Relaxed structures from a DFT study of Ga on P's site at the perfect screw dislocation in InP (F-43m)

They can include metastable forms and reference structures, such as a clean host or a free molecule. Learned potentials proposed many of the starting structures, and made any amorphous part.

The defect in the perfect supercell (GaIn288P287), relaxed in r2SCAN:
576
Lattice="21.7031 -20.4618 0 21.7031 20.4618 0 0 0 16.707" pbc="T T T"
P 21.71 -17.901 0.001
In 24.12 -17.051 0.002
P 16.882 -14.484 0.003
P 24.115 -14.493 0.002
In 19.294 -13.636 0.002
In 26.526 -13.644 0.002
P 12.058 -11.08 0.001
P 19.291 -11.079 0.002
P 26.521 -11.087 0.003
In 14.469 -10.228 0.001
In 21.703 -10.229 0.002
In 28.932 -10.236 0.002
P 14.469 -7.671 0.001
P 21.701 -7.672 0.003
P 28.931 -7.678 0.008
In 9.646 -6.82 0
In 16.88 -6.82 0.002
In 24.112 -6.821 0.005
P 9.649 -4.263 0
P 16.881 -4.263 0.002
P 24.109 -4.263 0.007
In 4.828 -3.411 -0.001
In 12.06 -3.411 0.001
In 19.292 -3.41 0.004
In 26.52 -3.412 0.015
P 4.827 -0.854 0
P 12.061 -0.854 0.001
P 19.294 -0.853 0.003
P 26.526 -0.853 0.013
P 41.008 -0.845 0
In 0.011 0.002 0.001
In 7.238 -0.002 0.001
In 14.472 -0.002 0.002
In 21.705 0.001 0.006
In 28.936 0.003 0.028
In 36.17 0.006 -0.001
P 7.237 2.554 0.001
P 14.472 2.555 0.001
P 21.706 2.558 0.003
P 28.94 2.561 0.013
P 36.176 2.568 0.009
In 9.649 3.405 0.002
In 16.883 3.408 0.001
In 24.116 3.412 0.007
In 31.35 3.418 0.015
In 38.588 3.42 0.003
P 9.647 5.961 0.001
P 24.116 5.969 0.001
P 31.349 5.975 0.006
In 12.06 6.812 0.001
In 26.527 6.822 0.005
In 33.762 6.826 0.004
P 12.056 9.367 -0.001
P 26.526 9.379 -0.001
In 28.937 10.233 0.001
P 28.938 12.789 -0.001
P 31.286 -4.259 0.072
P 33.738 -0.79 0.074
In 34.961 -6.799 2.047
In 37.36 -3.41 2.05
In 20.499 -17.051 2.088
P 20.497 -14.493 2.09
P 27.734 -14.495 2.09
In 15.676 -13.634 2.091
In 22.909 -13.642 2.09
P 15.675 -11.078 2.091
P 22.905 -11.085 2.091
P 30.143 -11.085 2.088
In 10.852 -10.229 2.09
In 18.086 -10.228 2.091
In 25.316 -10.234 2.091
P 10.852 -7.672 2.088
P 18.085 -7.671 2.091
P 25.313 -7.676 2.094
P 32.553 -7.671 2.085
In 13.264 -6.82 2.089
In 20.497 -6.82 2.092
In 27.724 -6.824 2.094
P 6.033 -4.264 2.087
P 13.266 -4.263 2.089
P 20.497 -4.263 2.093
P 27.693 -4.266 2.119
P 34.938 -4.24 2.083
In 8.444 -3.411 2.088
In 15.677 -3.41 2.09
In 22.907 -3.41 2.097
In 30.094 -3.406 2.14
P 1.213 -0.852 2.089
P 8.444 -0.854 2.089
P 15.678 -0.853 2.09
P 22.91 -0.852 2.096
P 30.135 -0.846 2.12
P 37.377 -0.85 2.086
In 3.623 0 2.089
In 10.855 -0.002 2.09
In 18.089 -0.001 2.092
In 25.321 0 2.102
In 32.535 0.048 2.142
In 39.788 0.002 2.083
P 3.622 2.558 2.09
P 10.855 2.555 2.09
P 18.09 2.556 2.089
P 25.323 2.558 2.096
P 32.546 2.598 2.12
P 39.791 2.56 2.089
In 6.033 3.409 2.089
In 13.267 3.407 2.09
In 20.5 3.412 2.091
In 27.734 3.412 2.102
In 34.968 3.421 2.095
P 13.266 5.964 2.089
P 20.499 5.969 2.085
P 27.733 5.969 2.094
P 34.967 5.978 2.094
In 8.442 6.819 2.088
In 15.674 6.825 2.08
In 22.91 6.822 2.089
In 30.144 6.824 2.095
P 15.67 9.384 2.07
P 22.909 9.379 2.083
P 30.144 9.381 2.09
In 10.851 10.234 2.082
In 18.078 10.243 2.073
In 25.32 10.231 2.087
P 18.068 12.803 2.057
P 25.321 12.788 2.084
In 20.485 13.646 2.073
In 27.732 13.641 2.087
P 20.497 16.203 2.074
In 22.91 17.052 2.082
P 38.576 -4.257 4.146
P 14.462 12.797 4.143
P 21.705 -17.904 4.176
In 24.117 -17.052 4.177
P 16.88 -14.492 4.178
P 24.116 -14.494 4.178
In 19.292 -13.641 4.178
In 26.527 -13.642 4.177
P 12.057 -11.079 4.18
P 19.29 -11.083 4.179
P 26.526 -11.084 4.178
In 14.469 -10.228 4.179
In 21.701 -10.232 4.179
In 28.938 -10.232 4.176
P 14.469 -7.671 4.178
P 21.699 -7.674 4.181
P 28.936 -7.674 4.18
In 9.647 -6.82 4.176
In 16.88 -6.82 4.179
In 24.11 -6.822 4.182
In 31.348 -6.82 4.173
P 9.651 -4.263 4.175
P 16.882 -4.263 4.179
P 24.099 -4.265 4.193
P 31.344 -4.262 4.203
In 4.826 -3.41 4.173
In 12.061 -3.41 4.177
In 19.293 -3.411 4.181
In 26.504 -3.409 4.205
In 33.756 -3.406 4.182
P 4.828 -0.853 4.176
P 12.062 -0.853 4.178
P 19.296 -0.855 4.179
P 26.521 -0.851 4.196
P 40.996 -0.851 4.172
P 33.759 -0.846 4.204
In 0.001 0 4.174
In 7.239 0 4.177
In 14.473 -0.001 4.178
In 21.706 0.001 4.184
In 28.931 0.006 4.202
In 36.173 0.002 4.174
P 7.238 2.557 4.177
P 14.473 2.556 4.177
P 21.706 2.558 4.179
P 28.936 2.563 4.196
P 36.173 2.561 4.18
In 9.65 3.41 4.177
In 16.883 3.411 4.174
In 24.117 3.411 4.183
In 31.341 3.432 4.205
In 38.585 3.412 4.177
P 9.648 5.967 4.176
P 16.882 5.969 4.168
P 24.117 5.968 4.178
P 31.346 5.985 4.192
In 12.059 6.822 4.174
In 19.292 6.826 4.17
In 26.528 6.821 4.182
In 33.761 6.827 4.182
P 12.058 9.379 4.171
P 19.289 9.384 4.161
P 26.527 9.378 4.176
In 14.468 10.238 4.158
In 21.701 10.234 4.168
In 28.938 10.231 4.179
P 21.698 12.791 4.161
P 28.939 12.788 4.175
In 16.876 13.646 4.156
In 24.111 13.642 4.169
P 24.118 16.199 4.169
In 19.288 17.052 4.16
In 34.969 -6.829 6.242
In 37.388 -3.408 6.245
P 15.676 9.378 6.245
P 18.085 12.791 6.244
P 20.5 16.2 6.247
In 20.5 -17.051 6.265
P 20.498 -14.493 6.266
P 27.734 -14.494 6.266
In 15.675 -13.64 6.266
In 22.91 -13.641 6.266
P 15.673 -11.082 6.267
P 22.909 -11.084 6.267
P 30.144 -11.085 6.265
In 10.851 -10.228 6.267
In 18.084 -10.231 6.266
In 25.32 -10.232 6.266
P 10.851 -7.671 6.266
P 18.084 -7.673 6.267
P 25.319 -7.674 6.269
P 32.555 -7.675 6.261
In 13.263 -6.82 6.266
In 20.494 -6.821 6.268
In 27.731 -6.823 6.268
P 6.037 -4.263 6.258
P 13.265 -4.263 6.266
P 20.492 -4.264 6.273
P 27.732 -4.264 6.283
P 34.976 -4.268 6.267
In 8.446 -3.41 6.262
In 15.676 -3.411 6.267
In 22.901 -3.409 6.28
In 30.144 -3.412 6.29
P 1.21 -0.852 6.261
P 8.446 -0.853 6.264
P 15.678 -0.855 6.266
P 22.909 -0.851 6.276
P 30.146 -0.854 6.289
P 37.381 -0.851 6.263
In 3.621 0 6.263
In 10.856 0 6.265
In 18.089 -0.003 6.266
In 25.319 0.003 6.282
In 32.557 0.001 6.291
In 39.794 0.001 6.262
P 3.62 2.558 6.265
P 10.856 2.557 6.265
P 18.091 2.554 6.26
P 25.32 2.56 6.277
P 32.556 2.559 6.284
P 39.791 2.559 6.265
In 6.032 3.41 6.265
In 13.267 3.409 6.264
In 20.499 3.413 6.265
In 27.73 3.413 6.282
In 34.969 3.413 6.269
P 13.266 5.967 6.261
P 20.499 5.97 6.258
P 27.731 5.97 6.275
P 34.966 5.97 6.269
In 8.443 6.819 6.265
In 15.677 6.82 6.255
In 22.909 6.822 6.263
In 30.14 6.828 6.28
P 22.909 9.379 6.256
P 30.142 9.384 6.271
In 10.854 10.228 6.261
In 18.087 10.233 6.252
In 25.32 10.232 6.262
P 25.32 12.789 6.257
In 20.498 13.642 6.252
In 27.732 13.642 6.262
In 22.912 17.052 6.255
P 38.595 -4.265 8.329
In 4.835 -3.409 8.345
In 33.768 -3.415 8.342
P 41.001 -0.852 8.349
In 16.885 3.401 8.348
P 16.888 5.956 8.337
In 19.294 6.821 8.347
P 12.061 9.374 8.348
P 19.294 9.378 8.34
In 14.475 10.22 8.338
In 21.705 10.231 8.345
P 14.477 12.78 8.324
P 21.706 12.788 8.34
In 16.889 13.636 8.34
In 24.117 13.641 8.346
P 24.131 16.198 8.337
In 19.305 17.051 8.339
P 21.706 -17.903 8.353
In 24.118 -17.051 8.353
P 16.881 -14.492 8.355
P 24.116 -14.493 8.354
In 19.293 -13.64 8.354
In 26.528 -13.642 8.354
P 12.056 -11.082 8.355
P 19.291 -11.083 8.354
P 26.526 -11.084 8.355
In 14.468 -10.229 8.354
In 21.702 -10.231 8.354
In 28.939 -10.236 8.354
P 14.467 -7.672 8.355
P 21.701 -7.673 8.356
P 28.938 -7.676 8.356
In 9.645 -6.82 8.354
In 16.879 -6.82 8.355
In 24.111 -6.821 8.356
In 31.351 -6.833 8.353
P 9.648 -4.263 8.353
P 16.878 -4.263 8.357
P 24.116 -4.262 8.365
P 31.359 -4.271 8.381
In 12.059 -3.411 8.354
In 19.288 -3.41 8.36
In 26.527 -3.409 8.368
P 4.83 -0.852 8.35
P 12.06 -0.855 8.354
P 19.292 -0.852 8.357
P 26.53 -0.852 8.371
P 33.772 -0.859 8.382
In 0.007 0 8.351
In 7.24 0 8.352
In 14.472 -0.003 8.354
In 21.701 0.003 8.361
In 28.943 -0.002 8.376
In 36.185 0.003 8.354
P 7.239 2.558 8.353
P 14.472 2.553 8.351
P 21.702 2.56 8.357
P 28.94 2.555 8.371
P 36.175 2.559 8.356
In 9.65 3.409 8.353
In 24.112 3.414 8.362
In 31.35 3.408 8.37
In 38.589 3.412 8.354
P 9.649 5.966 8.353
P 24.112 5.971 8.356
P 31.35 5.966 8.365
In 12.061 6.816 8.351
In 26.523 6.824 8.36
In 33.76 6.824 8.356
P 26.524 9.381 8.354
In 28.934 10.236 8.357
P 28.936 12.792 8.353
In 20.503 -17.049 10.443
P 20.498 -14.491 10.442
P 27.733 -14.495 10.442
In 15.676 -13.637 10.442
In 22.91 -13.641 10.442
P 15.674 -11.08 10.442
P 22.907 -11.083 10.442
P 30.142 -11.089 10.443
In 10.85 -10.229 10.444
In 18.086 -10.229 10.442
In 25.318 -10.233 10.442
P 10.851 -7.672 10.442
P 18.085 -7.671 10.443
P 25.315 -7.674 10.444
P 32.555 -7.687 10.44
In 34.981 -6.885 10.433
In 13.262 -6.82 10.443
In 20.496 -6.82 10.444
In 27.726 -6.831 10.443
P 6.032 -4.262 10.439
P 13.263 -4.263 10.443
P 20.496 -4.262 10.446
P 35.028 -4.306 10.426
In 8.443 -3.411 10.441
In 15.674 -3.411 10.445
In 22.906 -3.408 10.45
In 37.444 -3.402 10.438
P 1.219 -0.85 10.436
P 8.443 -0.855 10.441
P 15.676 -0.854 10.444
P 22.909 -0.851 10.449
P 37.392 -0.847 10.441
In 3.627 0.002 10.439
In 10.854 -0.004 10.442
In 18.087 0 10.445
In 39.808 0.005 10.443
P 3.623 2.559 10.44
P 10.854 2.552 10.441
P 18.087 2.556 10.442
P 25.32 2.56 10.45
P 39.794 2.562 10.443
In 6.034 3.409 10.441
In 13.266 3.402 10.44
In 20.497 3.413 10.445
In 34.976 3.418 10.445
P 13.267 5.957 10.437
P 20.496 5.97 10.44
P 27.731 5.97 10.448
P 34.966 5.974 10.444
In 8.442 6.815 10.442
In 15.683 6.795 10.426
In 22.907 6.824 10.443
In 30.141 6.824 10.449
P 15.69 9.344 10.409
P 22.907 9.381 10.438
P 30.142 9.381 10.444
In 10.855 10.213 10.441
In 18.09 10.229 10.429
In 25.318 10.233 10.442
P 18.091 12.786 10.43
P 25.32 12.79 10.438
In 20.502 13.64 10.429
In 27.73 13.643 10.441
P 20.536 16.198 10.411
In 22.937 17.054 10.425
P 27.73 -4.27 10.462
In 30.136 -3.417 10.458
P 30.155 -0.86 10.472
In 25.319 0.003 10.455
In 32.562 0.004 10.463
P 32.563 2.558 10.464
In 27.73 3.413 10.455
In 33.643 -3.339 12.283
P 21.713 -17.897 12.53
In 24.123 -17.049 12.529
P 16.882 -14.485 12.531
P 24.116 -14.492 12.53
In 19.295 -13.636 12.53
In 26.527 -13.644 12.53
P 12.057 -11.081 12.531
P 19.292 -11.079 12.531
P 26.52 -11.086 12.53
In 14.469 -10.229 12.531
In 21.703 -10.229 12.531
In 28.932 -10.242 12.531
P 14.468 -7.672 12.531
P 21.702 -7.671 12.532
P 28.922 -7.682 12.532
In 31.346 -6.88 12.541
In 9.645 -6.82 12.53
In 16.88 -6.82 12.532
In 24.113 -6.821 12.534
P 9.648 -4.263 12.53
P 16.88 -4.263 12.532
P 24.112 -4.262 12.537
P 38.667 -4.257 12.494
In 4.828 -3.411 12.529
In 12.059 -3.411 12.531
In 19.291 -3.41 12.534
In 26.52 -3.408 12.548
P 4.827 -0.854 12.529
P 12.06 -0.855 12.531
P 19.293 -0.853 12.534
P 26.526 -0.851 12.542
P 41.017 -0.844 12.528
In 0.017 0.007 12.525
In 7.238 -0.004 12.53
In 14.471 -0.002 12.532
In 21.703 0.002 12.537
In 36.228 0.019 12.545
P 7.236 2.553 12.53
P 14.471 2.554 12.531
P 21.703 2.559 12.533
P 28.938 2.559 12.542
P 36.176 2.573 12.533
In 9.648 3.401 12.529
In 16.882 3.407 12.531
In 24.114 3.413 12.538
In 31.347 3.417 12.547
In 38.593 3.421 12.532
P 9.644 5.956 12.53
P 16.882 5.963 12.527
P 24.114 5.97 12.532
P 31.349 5.972 12.536
In 12.057 6.803 12.525
In 19.291 6.822 12.528
In 26.525 6.823 12.536
In 33.761 6.824 12.534
P 12.057 9.356 12.527
P 19.29 9.379 12.523
P 26.525 9.38 12.53
In 14.484 10.173 12.499
In 21.701 10.234 12.526
In 28.936 10.233 12.532
P 14.494 12.709 12.487
P 21.702 12.791 12.523
P 28.937 12.79 12.529
In 16.877 13.646 12.517
In 24.113 13.643 12.526
P 24.121 16.2 12.526
In 19.352 17.058 12.5
P 31.334 -4.301 12.585
P 33.794 -0.839 12.59
In 28.936 0.003 12.553
In 34.886 -6.854 14.489
In 37.392 -3.327 14.507
In 20.521 -17.027 14.619
P 20.507 -14.474 14.62
P 27.72 -14.509 14.62
In 15.677 -13.636 14.621
In 22.918 -13.632 14.62
P 15.675 -11.079 14.62
P 22.91 -11.076 14.62
P 30.113 -11.121 14.62
In 10.851 -10.229 14.62
In 18.086 -10.229 14.62
In 25.321 -10.229 14.621
P 32.504 -7.759 14.624
P 10.852 -7.672 14.619
P 18.085 -7.671 14.62
P 25.318 -7.672 14.623
In 13.263 -6.82 14.62
In 20.496 -6.82 14.621
In 27.73 -6.825 14.629
P 6.032 -4.263 14.618
P 13.265 -4.263 14.62
P 20.496 -4.263 14.622
P 27.725 -4.266 14.63
In 8.443 -3.411 14.619
In 15.676 -3.411 14.621
In 22.906 -3.409 14.626
P 1.212 -0.852 14.618
P 8.443 -0.854 14.619
P 15.677 -0.854 14.621
P 22.91 -0.852 14.625
P 30.141 -0.849 14.64
P 37.445 -0.777 14.627
In 3.621 -0.003 14.618
In 10.855 -0.003 14.62
In 18.088 -0.001 14.622
In 25.321 0.002 14.632
In 39.841 0.051 14.619
P 3.616 2.553 14.619
P 10.854 2.554 14.62
P 18.089 2.556 14.62
P 25.321 2.559 14.626
P 32.558 2.566 14.629
P 39.815 2.601 14.621
In 6.027 3.398 14.619
In 13.265 3.405 14.619
In 20.498 3.412 14.622
In 27.732 3.412 14.632
In 34.972 3.417 14.629
P 13.265 5.961 14.618
P 20.497 5.969 14.617
P 27.732 5.969 14.623
P 34.967 5.974 14.622
In 8.427 6.792 14.619
In 15.676 6.814 14.618
In 22.908 6.823 14.62
In 30.143 6.825 14.625
P 15.675 9.369 14.612
P 22.908 9.38 14.615
P 30.143 9.381 14.62
In 10.822 10.168 14.617
In 18.081 10.236 14.609
In 25.319 10.232 14.618
P 18.081 12.793 14.607
P 25.32 12.79 14.615
In 20.492 13.645 14.609
In 27.731 13.642 14.618
P 20.509 16.202 14.613
In 22.917 17.052 14.617
In 30.13 -3.403 14.685
In 32.546 0.011 14.685
Ga 35.046 -4.311 14.776
P 14.434 12.81 16.644
In 31.345 -6.817 16.705
P 38.567 -4.235 16.654
In 33.677 -3.347 16.7
P 16.884 5.964 16.705
In 19.292 6.825 16.704
P 19.289 9.382 16.698
In 14.46 10.25 16.688
In 21.7 10.234 16.702
P 21.7 12.791 16.698
In 24.112 13.641 16.703
In 16.847 13.667 16.675
P 24.121 16.199 16.705
In 19.282 17.056 16.692
